Relaxed structures from a DFT study of these cases:
- Mo(CO)6 adsorbed on a full inhibitor layer of trimethylamine (bound by NMe3 → C3H8N* + ½ H2; 3.4 per nm²) on bare W(110)
- the reaction Mo(CO)6 → Mo(CO)5* + CO* at a full inhibitor layer of trimethylamine (bound by NMe3 → C3H8N* + ½ H2; 3.4 per nm²) on bare W(110)
- Mo(CO)6 adsorbed on a full inhibitor layer of trimethylamine (bound by NMe3 → C3H8N* + ½ H2; 3.4 per nm²), less one molecule per cell, on bare W(110)
- the reaction Mo(CO)6 → Mo(CO)5* + CO* at a full inhibitor layer of trimethylamine (bound by NMe3 → C3H8N* + ½ H2; 3.4 per nm²), less one molecule per cell, on bare W(110)

They can include metastable forms and reference structures, such as a clean host or a free molecule. Learned potentials proposed many of the starting structures, and made any amorphous part.

A slab (C21H40MoN5O6W84), relaxed in r2SCAN+rVV10 with the first 42 atoms held:
157
Lattice="12.9382 0 0 -5.9863 11.47 0 0 0 30" pbc="T T F"
W 3.862 0.273 6
W 11.586 0.819 6
W 6.373 1.365 6
W 1.159 1.912 6
W 8.883 2.458 6
W 3.669 3.004 6
W -1.545 3.55 6
W 6.179 4.096 6
W 0.965 4.643 6
W 8.69 5.189 6
W 3.476 5.735 6
W -1.738 6.281 6
W 5.986 6.827 6
W 0.772 7.374 6
W 8.497 7.92 6
W 3.283 8.466 6
W -1.931 9.012 6
W 5.793 9.558 6
W 0.579 10.104 6
W -4.635 10.651 6
W 3.09 11.197 6
W 0 0 8.235
W 7.724 0.546 8.235
W 2.51 1.092 8.235
W 10.235 1.639 8.235
W 5.021 2.185 8.235
W -0.193 2.731 8.235
W 7.531 3.277 8.235
W 2.317 3.823 8.235
W 10.042 4.37 8.235
W 4.828 4.916 8.235
W -0.386 5.462 8.235
W 7.338 6.008 8.235
W 2.124 6.554 8.235
W -3.09 7.101 8.235
W 4.635 7.647 8.235
W -0.579 8.193 8.235
W 7.145 8.739 8.235
W 1.931 9.285 8.235
W -3.283 9.832 8.235
W 4.441 10.378 8.235
W -0.772 10.924 8.235
W 3.858 0.269 10.481
W 11.599 0.833 10.476
W 6.366 1.363 10.48
W 1.156 1.911 10.465
W 8.893 2.456 10.46
W 3.67 3 10.48
W -1.544 3.555 10.481
W 6.177 4.095 10.481
W 0.964 4.631 10.478
W 8.679 5.186 10.48
W 3.474 5.744 10.467
W -1.738 6.27 10.463
W 5.991 6.822 10.482
W 0.777 7.384 10.477
W 8.493 7.913 10.483
W 3.28 8.463 10.48
W -1.937 9.009 10.479
W 5.783 9.557 10.461
W 0.581 10.101 10.46
W -4.634 10.645 10.483
W 3.078 11.184 10.473
W 0.003 0.021 12.618
W 7.735 0.553 12.611
W 2.491 1.074 12.641
W 10.205 1.618 12.611
W 7.536 3.242 12.642
W 2.346 3.846 12.615
W 4.822 4.876 12.63
W -0.379 5.49 12.635
W 2.125 6.529 12.645
W -3.113 7.089 12.632
W -0.594 8.192 12.615
W 7.108 8.71 12.641
W 4.469 10.414 12.61
W -0.788 10.886 12.632
W 5.003 2.121 12.743
W -0.199 2.719 12.741
W 10.058 4.358 12.659
W 7.319 5.956 12.745
W 4.631 7.693 12.654
W 1.929 9.305 12.733
W -3.315 9.799 12.749
C 4.224 0.799 14.363
C -1.208 4.361 14.423
C 6.493 4.616 14.358
C 2.953 7.674 14.426
C -4.158 8.47 14.357
H 3.155 0.759 14.714
H 6.905 3.612 14.666
H 5.419 4.575 14.695
H -3.708 7.495 14.698
H 4.034 7.743 14.723
H 7.699 8.389 14.674
H -1.348 11.255 14.656
H -2.273 4.38 14.764
N -0.584 3.09 14.925
H -0.749 5.23 14.945
N 2.299 8.937 14.917
H 2.565 6.81 15.004
N 4.957 1.86 15.086
H 10.486 2.119 15.097
N 7.212 5.683 15.094
N -3.513 9.594 15.075
H 4.145 9.948 15.109
H 6.676 0.673 15.237
H 1.236 4.068 15.288
H 8.831 4.388 15.325
H 0.496 7.919 15.254
H -5.326 10.633 15.251
H 3.288 3.084 15.356
H 5.486 6.817 15.384
H -1.757 8.496 15.363
C 11.412 2.249 15.674
C 3.219 9.792 15.678
H 11.858 1.269 15.841
C 0.572 3.359 15.79
C 1.137 8.641 15.766
H 2.752 10.762 15.85
C 6.075 1.33 15.872
C 8.308 5.147 15.907
C -2.424 9.136 15.942
H 0.579 9.563 15.932
C -4.47 10.365 15.875
H 1.106 2.423 15.959
C 4.093 2.66 15.955
C 6.331 6.461 15.966
H 6.701 2.151 16.223
H 9.005 5.942 16.177
H -3.993 11.276 16.24
H -1.868 9.997 16.317
H 4.672 3.473 16.394
H 6.875 7.317 16.368
H 11.163 2.723 16.636
H 3.471 9.316 16.638
H 5.699 0.77 16.742
H 0.238 3.777 16.749
H 1.469 8.225 16.727
H -4.809 9.772 16.736
H 3.681 2.043 16.767
H 7.911 4.689 16.824
H 5.973 5.843 16.8
H -2.828 8.575 16.796
O 3.156 5.562 17.213
O -1.385 6.274 17.347
C 2.36 5.716 18.024
C -0.538 6.148 18.11
O 0.601 2.762 19.495
C 0.715 3.901 19.503
Mo 0.955 5.941 19.499
C 1.205 7.981 19.492
O 1.329 9.119 19.488
C 2.442 5.765 20.911
C -0.444 6.118 20.998
O 3.273 5.67 21.689
O -1.228 6.212 21.824

A slab (C21H40MoN5O6W84), relaxed in r2SCAN+rVV10 with the first 42 atoms held:
157
Lattice="12.9382 0 0 -5.9863 11.47 0 0 0 30" pbc="T T F"
W 3.862 0.273 6
W 11.586 0.819 6
W 6.373 1.365 6
W 1.159 1.912 6
W 8.883 2.458 6
W 3.669 3.004 6
W -1.545 3.55 6
W 6.179 4.096 6
W 0.965 4.643 6
W 8.69 5.189 6
W 3.476 5.735 6
W -1.738 6.281 6
W 5.986 6.827 6
W 0.772 7.374 6
W 8.497 7.92 6
W 3.283 8.466 6
W -1.931 9.012 6
W 5.793 9.558 6
W 0.579 10.104 6
W -4.635 10.651 6
W 3.09 11.197 6
W 0 0 8.235
W 7.724 0.546 8.235
W 2.51 1.092 8.235
W 10.235 1.639 8.235
W 5.021 2.185 8.235
W -0.193 2.731 8.235
W 7.531 3.277 8.235
W 2.317 3.823 8.235
W 10.042 4.37 8.235
W 4.828 4.916 8.235
W -0.386 5.462 8.235
W 7.338 6.008 8.235
W 2.124 6.554 8.235
W -3.09 7.101 8.235
W 4.635 7.647 8.235
W -0.579 8.193 8.235
W 7.145 8.739 8.235
W 1.931 9.285 8.235
W -3.283 9.832 8.235
W 4.441 10.378 8.235
W -0.772 10.924 8.235
W 3.857 0.269 10.48
W 11.599 0.833 10.476
W 6.365 1.363 10.48
W 1.156 1.911 10.465
W 8.893 2.456 10.46
W 3.67 3 10.479
W -1.544 3.555 10.481
W 6.177 4.094 10.48
W 0.965 4.633 10.479
W 8.679 5.185 10.479
W 3.474 5.743 10.467
W -1.737 6.27 10.464
W 5.992 6.821 10.482
W 0.776 7.385 10.477
W 8.493 7.912 10.483
W 3.279 8.463 10.482
W -1.938 9.009 10.479
W 5.782 9.556 10.461
W 0.58 10.101 10.46
W -4.635 10.645 10.483
W 3.078 11.184 10.472
W 0 0.02 12.618
W 7.734 0.551 12.612
W 2.489 1.075 12.64
W 10.204 1.616 12.612
W 7.538 3.24 12.642
W 2.349 3.847 12.615
W 4.826 4.873 12.628
W -0.372 5.494 12.633
W -3.113 7.088 12.633
W -0.593 8.193 12.615
W 7.106 8.708 12.642
W 4.466 10.411 12.612
W -0.792 10.886 12.632
W 5.004 2.12 12.742
W -0.199 2.72 12.743
W 10.059 4.357 12.659
W 7.321 5.955 12.745
W 2.135 6.534 12.655
W 4.629 7.693 12.654
W 1.928 9.309 12.728
W -3.318 9.799 12.748
C 4.223 0.799 14.364
C -1.204 4.35 14.412
C 6.493 4.615 14.357
C -4.161 8.471 14.357
C 2.964 7.632 14.457
H 3.154 0.763 14.716
H 6.904 3.61 14.666
H 5.418 4.574 14.692
H -3.709 7.498 14.703
H 4.056 7.758 14.7
H 7.696 8.388 14.673
H -1.351 11.255 14.655
H -2.265 4.382 14.765
N -0.579 3.086 14.926
H -0.732 5.227 14.912
N 2.302 8.905 14.917
N 4.96 1.858 15.085
H 10.493 2.114 15.101
N 7.211 5.681 15.095
H 2.646 6.796 15.107
N -3.519 9.599 15.072
H 4.136 9.934 15.12
H 6.671 0.66 15.235
H 0.498 7.886 15.244
H -5.336 10.633 15.243
H 1.239 4.071 15.284
H 8.832 4.389 15.326
H 3.3 3.095 15.357
H 5.487 6.821 15.381
H -1.761 8.508 15.366
C 11.418 2.247 15.678
C 3.21 9.768 15.685
H 11.865 1.268 15.847
C 0.578 3.362 15.788
C 1.134 8.613 15.758
C 6.078 1.325 15.869
C 8.305 5.145 15.909
C -2.431 9.148 15.942
H 0.573 9.534 15.917
C -4.48 10.369 15.868
H 2.734 10.734 15.857
H 1.114 2.428 15.96
C 4.101 2.662 15.955
C 6.327 6.458 15.966
H 6.712 2.143 16.212
H 8.999 5.941 16.183
H -4.006 11.283 16.23
H -1.877 10.011 16.315
H 4.686 3.468 16.398
H 6.872 7.31 16.376
H 11.17 2.724 16.638
H 3.462 9.292 16.644
H 5.702 0.772 16.743
H 0.243 3.782 16.747
H 1.458 8.199 16.723
H -4.818 9.778 16.732
H 3.684 2.045 16.766
H 7.907 4.683 16.823
H 5.962 5.837 16.795
H -2.835 8.589 16.797
O 3.082 5.44 17.328
O -1.405 6.304 17.255
C 2.261 5.617 18.107
C -0.602 6.171 18.062
O 0.219 2.774 19.536
C 0.428 3.899 19.541
Mo 0.81 5.917 19.524
C 1.192 7.936 19.519
O 1.401 9.062 19.513
C -0.648 6.207 20.946
C 2.219 5.656 21.002
O -1.461 6.371 21.733
O 3.003 5.507 21.82

A slab (C21H40MoN5O6W84), relaxed in r2SCAN+rVV10 with the first 42 atoms held:
157
Lattice="12.9382 0 0 -5.9863 11.47 0 0 0 30" pbc="T T F"
W 3.862 0.273 6
W 11.586 0.819 6
W 6.373 1.365 6
W 1.159 1.912 6
W 8.883 2.458 6
W 3.669 3.004 6
W -1.545 3.55 6
W 6.179 4.096 6
W 0.965 4.643 6
W 8.69 5.189 6
W 3.476 5.735 6
W -1.738 6.281 6
W 5.986 6.827 6
W 0.772 7.374 6
W 8.497 7.92 6
W 3.283 8.466 6
W -1.931 9.012 6
W 5.793 9.558 6
W 0.579 10.104 6
W -4.635 10.651 6
W 3.09 11.197 6
W 0 0 8.235
W 7.724 0.546 8.235
W 2.51 1.092 8.235
W 10.235 1.639 8.235
W 5.021 2.185 8.235
W -0.193 2.731 8.235
W 7.531 3.277 8.235
W 2.317 3.823 8.235
W 10.042 4.37 8.235
W 4.828 4.916 8.235
W -0.386 5.462 8.235
W 7.338 6.008 8.235
W 2.124 6.554 8.235
W -3.09 7.101 8.235
W 4.635 7.647 8.235
W -0.579 8.193 8.235
W 7.145 8.739 8.235
W 1.931 9.285 8.235
W -3.283 9.832 8.235
W 4.441 10.378 8.235
W -0.772 10.924 8.235
W 3.905 0.238 10.407
W 6.353 1.375 10.449
W 8.86 2.453 10.44
W -1.732 6.279 10.44
W 8.507 7.907 10.445
W 3.073 11.205 10.445
W 11.597 0.836 10.533
W 1.141 1.905 10.497
W 3.657 2.968 10.495
W -1.572 3.571 10.47
W 6.153 4.094 10.476
W 0.954 4.614 10.505
W 8.664 5.193 10.456
W 3.468 5.738 10.483
W 5.978 6.831 10.492
W 0.775 7.378 10.479
W 3.294 8.481 10.522
W -1.922 9 10.468
W 5.816 9.563 10.475
W 0.615 10.106 10.457
W -4.605 10.645 10.495
W 2.773 0.91 12.62
W 7.488 3.251 12.603
W 9.971 4.388 12.576
W 4.786 4.865 12.63
W -3.156 7.063 12.598
W -0.555 8.23 12.589
W 7.141 8.73 12.634
W -0.751 10.871 12.586
W 7.698 0.569 12.681
W 10.148 1.724 12.664
W 2.294 3.81 12.662
W 7.303 5.983 12.713
W 2.146 6.525 12.662
W 4.63 7.697 12.737
W -3.281 9.717 12.73
W 4.344 10.479 12.679
W 0.121 0.107 12.778
W 5.04 2.148 12.777
W -0.487 2.866 12.789
W -0.386 5.54 12.777
W 1.923 9.244 12.76
C 1.248 1.824 13.515
H -1.473 6.937 13.643
C 6.002 10.19 13.975
C 3.253 11.426 14.104
O 1.098 2.939 14.25
C 6.529 4.607 14.319
C 4.328 0.789 14.444
C -3.988 8.383 14.439
O 5.966 8.849 14.367
C 2.934 7.352 14.548
H 6.983 3.623 14.642
O 8.11 0.169 14.721
H 5.459 4.531 14.665
H -3.495 7.395 14.675
H 4.016 7.611 14.701
H -1.062 11.348 14.726
H 3.301 0.591 14.807
C -0.824 5.071 14.826
H 7.951 8.276 14.87
Mo 11.348 0.595 15.013
H -1.902 5.144 15.014
N 7.2 5.71 15.042
N 2.21 8.563 15.031
N 4.881 1.99 15.102
H 0.368 7.55 15.088
N -3.269 9.482 15.094
H 2.96 2.847 15.236
H 8.971 4.6 15.192
H 1.699 4.971 15.318
H 2.84 6.541 15.286
H -1.519 8.363 15.267
H 5.376 6.654 15.432
H -5.015 10.609 15.424
H 6.801 1.219 15.555
H 3.994 9.477 15.609
C 0.963 8.215 15.715
C 8.35 5.238 15.82
C 10.118 1.871 15.907
C 3.837 2.704 15.852
C -2.14 9.004 15.883
H 0.432 9.141 15.914
C 5.972 1.706 16.048
N -0.253 4.839 16.007
C 6.287 6.399 15.962
C 3.04 9.222 16.048
C -4.155 10.249 15.978
C -0.123 1.352 16.07
H 4.217 3.68 16.162
H 8.928 6.094 16.171
H -1.552 9.853 16.231
C 1.174 4.805 16.255
H 6.743 7.314 16.336
H 2.559 10.126 16.414
H -3.614 11.102 16.389
O 9.353 2.486 16.525
H 6.317 2.647 16.479
H 3.562 2.129 16.746
H 1.455 3.843 16.678
H 8.011 4.657 16.686
H 1.178 7.711 16.668
C 5.277 10.987 16.66
O 0.705 1.704 16.811
H 6.048 5.741 16.808
H -2.5 8.443 16.757
H -4.496 9.62 16.812
H 5.594 1.078 16.866
H 3.202 8.526 16.882
H -2.096 4.662 16.987
H 1.427 5.592 16.974
C -1.035 4.65 17.221
H -0.786 3.689 17.677
O 5.349 10.404 17.661
H -0.802 5.444 17.939

A slab (C18H32MoN4O6W84), relaxed in r2SCAN+rVV10 with the first 42 atoms held:
145
Lattice="12.9382 0 0 -5.9863 11.47 0 0 0 27.5" pbc="T T F"
W 3.862 0.273 6
W 11.586 0.819 6
W 6.373 1.365 6
W 1.159 1.912 6
W 8.883 2.458 6
W 3.669 3.004 6
W -1.545 3.55 6
W 6.179 4.096 6
W 0.965 4.643 6
W 8.69 5.189 6
W 3.476 5.735 6
W -1.738 6.281 6
W 5.986 6.827 6
W 0.772 7.374 6
W 8.497 7.92 6
W 3.283 8.466 6
W -1.931 9.012 6
W 5.793 9.558 6
W 0.579 10.104 6
W -4.635 10.651 6
W 3.09 11.197 6
W 0 0 8.235
W 7.724 0.546 8.235
W 2.51 1.092 8.235
W 10.235 1.639 8.235
W 5.021 2.185 8.235
W -0.193 2.731 8.235
W 7.531 3.277 8.235
W 2.317 3.823 8.235
W 10.042 4.37 8.235
W 4.828 4.916 8.235
W -0.386 5.462 8.235
W 7.338 6.008 8.235
W 2.124 6.554 8.235
W -3.09 7.101 8.235
W 4.635 7.647 8.235
W -0.579 8.193 8.235
W 7.145 8.739 8.235
W 1.931 9.285 8.235
W -3.283 9.832 8.235
W 4.441 10.378 8.235
W -0.772 10.924 8.235
W 3.858 0.269 10.484
W 11.598 0.835 10.476
W 6.367 1.354 10.465
W 1.156 1.91 10.464
W 8.889 2.461 10.469
W 3.664 2.994 10.462
W -1.544 3.555 10.486
W 6.176 4.093 10.471
W 0.963 4.635 10.481
W 8.687 5.194 10.467
W 3.478 5.743 10.471
W -1.739 6.271 10.47
W 5.995 6.833 10.47
W 0.777 7.385 10.479
W 8.496 7.917 10.487
W 3.28 8.462 10.485
W -1.936 9.011 10.481
W 5.784 9.555 10.465
W 0.579 10.102 10.465
W -4.634 10.645 10.483
W 3.081 11.183 10.476
W 0.01 0.022 12.616
W 7.745 0.539 12.611
W 2.504 1.088 12.639
W 10.213 1.609 12.624
W 7.57 3.242 12.593
W 2.329 3.85 12.605
W 4.809 4.905 12.583
W -0.39 5.498 12.646
W -3.114 7.099 12.639
W -0.591 8.202 12.617
W 4.479 10.402 12.619
W -0.783 10.91 12.638
W 5.035 2.185 12.726
W -0.199 2.725 12.75
W 10.049 4.354 12.673
W 7.309 5.938 12.701
W 2.129 6.533 12.659
W 4.636 7.674 12.669
W 7.119 8.712 12.65
W 1.942 9.304 12.741
W -3.307 9.814 12.764
C 4.253 0.895 14.401
C -1.254 4.372 14.434
C -4.158 8.471 14.38
C 3.007 7.62 14.471
H -3.69 7.51 14.737
H 7.706 8.386 14.72
H -1.278 11.399 14.744
H 3.197 0.879 14.77
H 10.611 4.373 14.78
H 4.097 7.651 14.764
N -0.597 3.114 14.931
O 7.346 5.804 14.92
N 2.374 8.91 14.925
N 4.991 2.044 14.969
H -0.805 5.245 14.957
H 10.49 2.107 15.112
H 2.604 6.788 15.079
N -3.504 9.617 15.06
H 4.234 9.908 15.06
H 6.733 0.9 15.217
H 3.257 3.18 15.209
H -5.317 10.661 15.224
H 1.195 4.138 15.307
H 0.561 7.932 15.324
H -1.747 8.524 15.376
C 3.314 9.777 15.648
C 6.183 1.686 15.74
C 11.422 2.246 15.677
H 11.888 1.272 15.828
H 6.825 2.565 15.806
C 4.172 2.967 15.758
C 0.548 3.412 15.804
C 1.22 8.659 15.803
C -4.455 10.412 15.848
H 2.86 10.755 15.809
H 4.723 3.901 15.887
C -2.41 9.185 15.936
H 0.678 9.594 15.944
H 1.105 2.489 15.971
C 7.599 5.643 16.041
H -3.974 11.335 16.176
H -1.849 10.056 16.278
H 11.178 2.705 16.644
H 3.588 9.32 16.609
H 5.903 1.349 16.748
H 3.942 2.535 16.743
H -4.783 9.846 16.728
H 0.199 3.819 16.762
H 1.56 8.27 16.773
H -2.815 8.659 16.81
O -1.779 6.063 17.367
C -2.876 5.815 17.574
O 8.725 2.218 17.702
C 8.521 3.343 17.749
Mo 8.11 5.338 18.012
C 7.641 7.289 18.43
C 6.189 4.795 18.489
O 7.363 8.367 18.691
O 5.131 4.46 18.765
C 8.661 5.092 19.969
O 8.973 4.96 21.063

A slab (C18H32MoN4O6W84), relaxed in r2SCAN+rVV10 with the first 42 atoms held:
145
Lattice="12.9382 0 0 -5.9863 11.47 0 0 0 27.5" pbc="T T F"
W 3.862 0.273 6
W 11.586 0.819 6
W 6.373 1.365 6
W 1.159 1.912 6
W 8.883 2.458 6
W 3.669 3.004 6
W -1.545 3.55 6
W 6.179 4.096 6
W 0.965 4.643 6
W 8.69 5.189 6
W 3.476 5.735 6
W -1.738 6.281 6
W 5.986 6.827 6
W 0.772 7.374 6
W 8.497 7.92 6
W 3.283 8.466 6
W -1.931 9.012 6
W 5.793 9.558 6
W 0.579 10.104 6
W -4.635 10.651 6
W 3.09 11.197 6
W 0 0 8.235
W 7.724 0.546 8.235
W 2.51 1.092 8.235
W 10.235 1.639 8.235
W 5.021 2.185 8.235
W -0.193 2.731 8.235
W 7.531 3.277 8.235
W 2.317 3.823 8.235
W 10.042 4.37 8.235
W 4.828 4.916 8.235
W -0.386 5.462 8.235
W 7.338 6.008 8.235
W 2.124 6.554 8.235
W -3.09 7.101 8.235
W 4.635 7.647 8.235
W -0.579 8.193 8.235
W 7.145 8.739 8.235
W 1.931 9.285 8.235
W -3.283 9.832 8.235
W 4.441 10.378 8.235
W -0.772 10.924 8.235
W 3.858 0.268 10.486
W 11.599 0.833 10.475
W 6.368 1.356 10.471
W 1.155 1.909 10.464
W 8.888 2.463 10.472
W 3.663 2.995 10.467
W -1.545 3.554 10.484
W 6.171 4.083 10.469
W 0.962 4.634 10.482
W 8.685 5.192 10.466
W 3.478 5.743 10.47
W -1.741 6.27 10.473
W 5.994 6.83 10.464
W 0.776 7.385 10.479
W 8.502 7.925 10.48
W 3.279 8.463 10.485
W -1.936 9.01 10.483
W 5.785 9.554 10.467
W 0.58 10.102 10.465
W -4.634 10.646 10.485
W 3.081 11.184 10.476
W 0.011 0.021 12.616
W 7.745 0.544 12.609
W 2.508 1.085 12.643
W 10.213 1.612 12.621
W 7.563 3.262 12.614
W 2.332 3.85 12.605
W 4.827 4.905 12.594
W -0.39 5.502 12.644
W 7.306 5.946 12.619
W -3.132 7.095 12.648
W -0.591 8.201 12.616
W 4.479 10.402 12.619
W -0.785 10.907 12.64
W 5.035 2.18 12.732
W -0.202 2.722 12.741
W 10.039 4.36 12.686
W 2.13 6.532 12.658
W 4.642 7.665 12.671
W 7.12 8.702 12.653
W 1.945 9.306 12.735
W -3.308 9.808 12.769
C 4.257 0.891 14.413
C -1.245 4.36 14.427
C -4.163 8.451 14.381
C 3.012 7.617 14.467
H -3.714 7.477 14.736
H 7.698 8.372 14.714
H 3.203 0.876 14.786
H 10.636 4.376 14.809
H 4.096 7.642 14.777
H -1.274 11.392 14.751
N -0.572 3.11 14.921
H -0.772 5.241 14.916
N 2.37 8.903 14.919
N 5.003 2.038 14.975
H 10.518 2.106 15.132
H 2.6 6.777 15.061
N -3.505 9.588 15.074
H 4.225 9.907 15.067
H 6.742 0.887 15.214
H 3.275 3.181 15.225
H 1.221 4.142 15.274
H 0.557 7.918 15.306
H -5.314 10.631 15.261
H -1.749 8.486 15.36
C 3.302 9.775 15.648
C 6.2 1.678 15.739
C 11.462 2.234 15.677
H 11.929 1.257 15.805
H 6.847 2.555 15.797
C 4.192 2.964 15.769
C 0.584 3.412 15.78
C 1.212 8.646 15.79
H 2.843 10.751 15.803
H 1.146 2.491 15.937
H 4.749 3.896 15.893
C -2.403 9.144 15.933
H 0.666 9.58 15.929
C -4.452 10.368 15.879
O 6.819 6.107 16.011
H -3.969 11.281 16.229
H -1.835 10.01 16.277
H 3.568 9.32 16.613
H 5.926 1.344 16.75
H 11.246 2.682 16.657
H 0.248 3.817 16.743
H -4.782 9.781 16.747
H 3.964 2.53 16.753
C 7.51 5.75 16.847
H 1.546 8.257 16.762
H -2.799 8.61 16.808
O -1.506 6.048 17.226
O 8.793 2.122 17.603
C -2.526 5.717 17.624
C 8.752 3.232 17.872
Mo 8.623 5.192 18.491
C 8.455 7.123 19.157
C 6.863 4.707 19.427
O 8.359 8.206 19.515
O 5.883 4.429 19.947
C 9.655 4.691 20.189
O 10.231 4.411 21.136

A slab (C18H32MoN4O6W84), relaxed in r2SCAN+rVV10 with the first 42 atoms held:
145
Lattice="12.9382 0 0 -5.9863 11.47 0 0 0 27.5" pbc="T T F"
W 3.862 0.273 6
W 11.586 0.819 6
W 6.373 1.365 6
W 1.159 1.912 6
W 8.883 2.458 6
W 3.669 3.004 6
W -1.545 3.55 6
W 6.179 4.096 6
W 0.965 4.643 6
W 8.69 5.189 6
W 3.476 5.735 6
W -1.738 6.281 6
W 5.986 6.827 6
W 0.772 7.374 6
W 8.497 7.92 6
W 3.283 8.466 6
W -1.931 9.012 6
W 5.793 9.558 6
W 0.579 10.104 6
W -4.635 10.651 6
W 3.09 11.197 6
W 0 0 8.235
W 7.724 0.546 8.235
W 2.51 1.092 8.235
W 10.235 1.639 8.235
W 5.021 2.185 8.235
W -0.193 2.731 8.235
W 7.531 3.277 8.235
W 2.317 3.823 8.235
W 10.042 4.37 8.235
W 4.828 4.916 8.235
W -0.386 5.462 8.235
W 7.338 6.008 8.235
W 2.124 6.554 8.235
W -3.09 7.101 8.235
W 4.635 7.647 8.235
W -0.579 8.193 8.235
W 7.145 8.739 8.235
W 1.931 9.285 8.235
W -3.283 9.832 8.235
W 4.441 10.378 8.235
W -0.772 10.924 8.235
W 3.463 5.744 10.45
W 8.461 7.945 10.433
W 3.861 0.27 10.475
W 11.613 0.83 10.469
W 6.393 1.383 10.518
W 1.171 1.921 10.469
W 8.923 2.47 10.46
W 3.701 2.999 10.484
W -1.524 3.539 10.481
W 6.159 4.095 10.462
W 0.974 4.625 10.451
W 8.672 5.191 10.496
W -1.741 6.272 10.483
W 5.968 6.822 10.464
W 0.758 7.377 10.499
W 3.268 8.466 10.471
W -1.947 8.992 10.499
W 5.765 9.567 10.457
W 0.57 10.084 10.462
W -4.635 10.651 10.47
W 3.089 11.203 10.492
W 0.013 0.019 12.596
W 7.713 0.497 12.594
W 2.522 1.045 12.609
W 2.325 3.864 12.613
W 7.284 6.022 12.641
W 2.175 6.576 12.609
W 4.649 7.681 12.633
W 7.104 8.732 12.622
W 4.463 10.411 12.603
W -0.794 10.841 12.622
W 10.224 1.665 12.748
W -0.168 2.733 12.74
W 10.123 4.402 12.692
W 4.784 4.894 12.673
W -0.34 5.46 12.686
W -3.245 7.136 12.669
W -0.588 8.174 12.708
W 1.951 9.283 12.743
W -3.332 9.81 12.747
W 5.018 2.105 12.771
W 7.52 3.319 12.81
C -2.142 6.045 14.004
C 9.207 3.04 14.128
C 6.239 4.118 14.106
C 4.279 0.695 14.354
C 0.8 4.001 14.434
O -0.921 6.572 14.424
C 3.068 7.641 14.43
C -4.204 8.61 14.394
H -1.281 11.134 14.596
H 3.238 0.619 14.734
O 9.691 1.92 14.719
H 1.9 3.942 14.7
H 4.157 7.625 14.735
H 7.636 8.587 14.671
O 5.349 4.661 14.815
H -3.845 7.651 14.807
H 0.474 4.952 14.876
N 2.463 8.934 14.906
H 4.35 9.907 14.919
N 0.039 2.903 15.043
H 2.642 6.801 15.015
H 6.741 0.496 15.067
N 5.031 1.715 15.086
Mo 8.917 5.101 15.079
N -3.53 9.714 15.087
H 1.617 1.556 15.177
H -5.312 10.784 15.307
H -1.583 4.154 15.437
H 0.669 7.964 15.441
H -1.777 8.584 15.394
C 3.444 9.825 15.545
H 3.428 2.969 15.57
C 6.245 1.21 15.734
H 3.015 10.817 15.685
C 0.839 1.966 15.813
C 7.441 6.239 15.773
H 6.92 2.036 15.93
C 1.358 8.699 15.855
C -4.484 10.438 15.927
C -0.994 3.41 15.952
C -2.439 9.24 15.954
H 0.824 9.636 16.009
H 0.18 1.168 16.148
C 4.228 2.438 16.077
H 11.29 2.593 16.245
O 6.636 6.893 16.286
H -1.873 10.1 16.317
H -3.986 11.282 16.4
C -2.918 5.912 16.469
H 3.768 9.407 16.508
H 4.856 3.164 16.587
C 8.544 3.867 16.574
H 5.991 0.704 16.676
H 1.278 2.463 16.689
H -4.87 9.771 16.709
H 3.813 1.731 16.809
H -0.521 3.864 16.831
H 1.756 8.337 16.812
H -2.848 8.702 16.814
O -2.237 6.325 17.314
O 8.419 3.169 17.486
